Orthorhombic ScTi3AsP from first principles

ScTi3AsP was derived from ScTi3As2 (I4mm; itself a constructed crystal) by replacing 50% of the As by P in an ordered pattern.

The geometry is from r2SCAN (VASP, 450 eV cutoff) under symmetry constraints. Values from PBEsol (VASP) and the machine-learned potential PET-OMAD-S follow a separate relaxation.

Computing times, on virtual CPUs of a shared Intel Xeon server
Method | k-points | One run
r2SCAN (VASP) | 7×7×7 | not given
r2SCAN (GPAW) | 7×7×7 | 24 min on 8 CPUs
PBEsol (VASP) | 7×7×7 | not given
MS-PBEl (VASP) | 7×7×7 | not given
PET-OMAD-S | n/a | under 1 s on 1 CPU
One run is the wall time to compute the 12-atom cell from scratch, at fixed geometry with those k-points, plus any analysis of its bands, orbitals and charges, which differs between methods.

The formation energy's elemental references include orthorhombic P. The density of states is a broadened average over interpolated bands, and can be 20% or more from the value at the Fermi level itself.

The crystal is orthorhombic (Amm2). Its primitive cell in POSCAR format:
ScTi3AsP
1.0
3.6986 3.6986 0
3.7009 -3.7009 0
1.8493 1.8493 -7.1376
Sc Ti P As
2 6 2 2
Direct
0.0015 0 0.9971
0.4972 0.5 0.0057
0.8539 0.5 0.2922
0.3571 0 0.2859
0.4319 0.7498 0.6361
0.932 0.2502 0.6361
0.932 0.7498 0.6361
0.4319 0.2502 0.6361
0.5477 0 0.9046
0.3116 0.5 0.3767
0.0444 0.5 0.9112
0.8155 0 0.369

Property | r2SCAN | PBEsol | PET-OMAD-S
Formation energy (eV/atom) | −1.085 | −1.060 | −1.064
Volume per atom (Å³) | 16.28 | 15.76 | 15.77
Bulk modulus (GPa) | n/a | n/a | 125
Density of states within 0.4 eV of E_F (states/eV per atom) | 0.75 | 0.77 | n/a

It has no band gap in r2SCAN, and the states at the Fermi level are mainly Ti d.

At 0 K, PET-OMAD-S finds no imaginary vibration in a supercell of 48 atoms. Its r2SCAN energy of mixing from ScTi3As2 and ScTi3P2 in the I4mm structure is +8 meV/atom.